Relaxed structures from a DFT study of interstitial Co in CoSi (P213)

They can include metastable forms and reference structures, such as a clean host or a free molecule. Learned potentials proposed many of the starting structures, and made any amorphous part.

A periodic cell (64 Co and 64 Si atoms), relaxed in r2SCAN:
128
Lattice="8.7646 8.7646 0 8.7646 0 8.7646 8.7646 -8.7646 0" pbc="T T T"
Co 9.403 -8.126 0.638
Co 5.021 -3.744 0.638
Co 9.403 -3.744 0.638
Co 13.785 -3.744 0.638
Co 5.021 0.638 0.638
Co 9.403 0.638 0.638
Co 13.785 0.638 0.638
Co 9.403 5.021 0.638
Si 10.271 -5.888 0.685
Si 5.888 -1.506 0.685
Si 10.271 -1.506 0.685
Si 14.653 -1.506 0.685
Si 5.888 2.876 0.685
Si 10.271 2.877 0.685
Si 14.653 2.876 0.685
Si 10.271 7.259 0.685
Si 7.259 -3.697 1.506
Si 11.641 -3.697 1.506
Si 2.877 0.685 1.506
Si 7.259 0.685 1.506
Si 11.641 0.685 1.506
Si 16.023 0.685 1.506
Si 7.259 5.068 1.506
Si 11.641 5.068 1.506
Co 8.126 -5.935 1.553
Co 12.509 -5.935 1.553
Co 3.744 -1.553 1.553
Co 8.126 -1.553 1.553
Co 12.509 -1.553 1.553
Co 16.891 -1.553 1.553
Co 8.126 2.829 1.553
Co 12.509 2.829 1.553
Co 10.318 -5.021 2.83
Co 14.7 -5.021 2.83
Co 5.935 -0.638 2.83
Co 10.318 -0.638 2.83
Co 14.7 -0.638 2.83
Co 19.082 -0.638 2.83
Co 10.318 3.744 2.83
Co 14.7 3.744 2.83
Si 9.45 -2.877 2.877
Si 13.832 -2.877 2.877
Si 5.068 1.506 2.877
Si 9.45 1.506 2.877
Si 13.832 1.506 2.877
Si 18.215 1.506 2.877
Si 9.45 5.888 2.877
Si 13.832 5.888 2.877
Co 11.594 -7.212 3.744
Si 12.462 -5.068 3.697
Co 7.212 -2.829 3.744
Co 11.594 -2.83 3.744
Co 15.976 -2.829 3.744
Si 8.079 -0.685 3.697
Si 12.462 -0.685 3.697
Si 16.844 -0.685 3.697
Co 7.212 1.553 3.744
Co 11.594 1.553 3.744
Co 15.976 1.553 3.744
Si 8.079 3.697 3.697
Si 12.462 3.697 3.697
Si 16.844 3.697 3.697
Co 11.594 5.935 3.744
Si 12.462 8.079 3.697
Co 13.785 -8.126 5.021
Co 9.403 -3.744 5.021
Co 13.785 -3.744 5.021
Co 18.168 -3.744 5.021
Co 9.403 0.638 5.021
Co 13.785 0.638 5.021
Co 18.168 0.638 5.021
Co 13.785 5.021 5.021
Si 14.653 -5.888 5.068
Si 10.271 -1.506 5.068
Si 14.653 -1.506 5.068
Si 19.035 -1.506 5.068
Si 10.271 2.877 5.068
Si 14.653 2.877 5.068
Si 19.035 2.877 5.068
Si 14.653 7.259 5.068
Co 12.509 -5.935 5.935
Co 16.891 -5.935 5.935
Si 11.641 -3.697 5.888
Si 16.023 -3.697 5.888
Co 8.126 -1.553 5.935
Co 12.509 -1.553 5.935
Co 16.891 -1.553 5.935
Co 21.273 -1.553 5.935
Si 7.259 0.685 5.888
Si 11.641 0.685 5.888
Si 16.023 0.685 5.888
Si 20.406 0.685 5.888
Co 12.509 2.829 5.935
Co 16.891 2.829 5.935
Si 11.641 5.068 5.888
Si 16.023 5.068 5.888
Co 14.7 -5.021 7.212
Co 19.082 -5.021 7.212
Co 10.318 -0.638 7.212
Co 14.7 -0.638 7.212
Co 19.082 -0.638 7.212
Co 23.464 -0.638 7.212
Co 14.7 3.744 7.212
Co 19.082 3.744 7.212
Si 13.832 -2.877 7.259
Si 18.215 -2.876 7.259
Si 9.45 1.506 7.259
Si 13.832 1.506 7.259
Si 18.215 1.506 7.259
Si 22.597 1.506 7.259
Si 13.832 5.888 7.259
Si 18.215 5.888 7.259
Co 15.976 -7.212 8.126
Si 16.844 -5.068 8.079
Co 11.594 -2.829 8.126
Co 15.976 -2.829 8.126
Co 20.359 -2.829 8.126
Si 12.462 -0.685 8.079
Si 16.844 -0.685 8.079
Si 21.226 -0.685 8.079
Co 11.594 1.553 8.126
Co 15.976 1.553 8.126
Co 20.359 1.553 8.126
Si 12.462 3.697 8.079
Si 16.844 3.697 8.079
Si 21.226 3.697 8.079
Co 15.976 5.935 8.126
Si 16.844 8.079 8.079

A periodic cell (65 Co and 64 Si atoms, net moment 2.8 μB), relaxed in r2SCAN:
129
Lattice="8.7646 8.7646 0 8.7646 0 8.7646 8.7646 -8.7646 0" pbc="T T T"
Co 9.409 -8.137 0.626
Si 10.259 -5.901 0.645
Co 13.794 -3.753 0.636
Co 5.029 -3.74 0.642
Co 9.402 -3.746 0.631
Co 5.046 0.639 0.633
Co 9.413 0.626 0.636
Si 5.923 2.867 0.645
Co 9.414 5.016 0.639
Si 5.897 -1.51 0.687
Si 10.274 -1.509 0.675
Si 14.661 -1.516 0.683
Co 13.799 0.621 0.659
Si 10.28 2.876 0.671
Si 14.661 2.872 0.684
Si 10.266 7.267 0.702
Co 12.518 -5.983 1.42
Co 8.121 -5.943 1.536
Si 7.259 -3.699 1.499
Si 11.616 -3.684 1.457
Co 8.13 -1.555 1.546
Co 16.896 -1.556 1.546
Co 12.518 -1.546 1.536
Si 2.885 0.668 1.496
Si 7.272 0.678 1.5
Si 11.648 0.685 1.504
Si 16.033 0.678 1.506
Co 8.148 2.816 1.539
Co 12.516 2.829 1.548
Si 7.287 5.073 1.488
Si 11.657 5.06 1.536
Co 3.759 -1.548 1.563
Co 10.261 -5.048 2.765
Co 14.803 -5.035 2.778
Co 5.948 -0.646 2.829
Co 10.321 -0.641 2.817
Co 14.712 -0.636 2.825
Co 19.088 -0.649 2.829
Si 18.211 1.461 2.83
Co 10.323 3.735 2.824
Co 14.693 3.742 2.823
Si 9.451 -2.876 2.866
Si 13.879 -2.84 2.862
Si 5.083 1.486 2.854
Si 9.46 1.5 2.865
Si 13.842 1.512 2.87
Si 9.459 5.881 2.874
Si 13.839 5.889 2.876
Si 12.706 -5.017 3.309
Co 11.616 -7.214 3.726
Co 7.215 -2.827 3.736
Co 11.623 -2.775 3.677
Co 15.989 -2.839 3.739
Si 8.083 -0.685 3.689
Si 12.476 -0.655 3.674
Si 16.837 -0.712 3.681
Co 7.226 1.546 3.73
Co 15.986 1.545 3.743
Co 11.6 1.558 3.73
Si 8.12 3.682 3.695
Si 12.466 3.696 3.692
Si 16.806 3.724 3.674
Co 11.605 5.93 3.739
Si 12.463 8.083 3.696
Co 11.438 -4.863 4.853
Co 13.806 -8.143 4.999
Co 9.35 -3.686 5.039
Co 13.789 -3.736 5.031
Co 18.174 -3.749 5.02
Si 10.258 -1.467 5.031
Co 18.128 0.537 5.025
Co 9.407 0.646 5.012
Co 13.802 0.654 5.003
Si 18.659 2.633 5.007
Co 13.782 5.025 5.016
Si 14.682 -5.889 5.058
Si 14.672 -1.506 5.065
Si 19.044 -1.546 5.072
Si 10.276 2.874 5.059
Si 14.632 2.878 5.053
Si 14.655 7.251 5.064
Co 16.897 -5.941 5.926
Si 16.021 -3.706 5.879
Co 16.888 -1.573 5.939
Co 21.275 -1.558 5.931
Co 8.121 -1.546 5.934
Co 12.557 -1.43 5.933
Si 7.269 0.678 5.882
Si 11.637 0.707 5.876
Si 15.995 0.651 5.888
Si 20.407 0.658 5.879
Co 12.508 2.831 5.924
Si 11.643 5.063 5.881
Si 15.995 5.08 5.891
Co 16.769 2.821 5.973
Co 12.668 -6.093 6.083
Si 11.592 -3.319 6.122
Co 14.718 -5.009 7.221
Co 19.079 -5.025 7.197
Co 19.079 -0.652 7.209
Co 23.484 -0.669 7.214
Co 10.328 -0.646 7.21
Co 14.701 -0.643 7.226
Si 9.455 1.497 7.243
Si 13.834 1.506 7.249
Co 19.075 3.724 7.204
Co 14.685 3.752 7.218
Si 13.854 -2.864 7.263
Si 18.215 -2.885 7.255
Si 22.673 1.431 7.324
Si 18.203 1.492 7.269
Si 13.827 5.885 7.258
Si 18.179 5.893 7.294
Si 12.461 3.702 8.047
Co 16.008 -7.224 8.134
Si 16.853 -5.073 8.07
Co 15.986 -2.838 8.128
Co 20.362 -2.833 8.108
Si 12.473 -0.655 8.103
Si 16.849 -0.697 8.077
Si 21.232 -0.694 8.077
Co 11.588 1.537 8.101
Co 15.982 1.529 8.116
Co 20.348 1.534 8.133
Si 16.846 3.69 8.087
Si 21.229 3.697 8.097
Co 15.975 5.93 8.127
Si 16.855 8.071 8.076
Co 11.61 -2.788 8.218
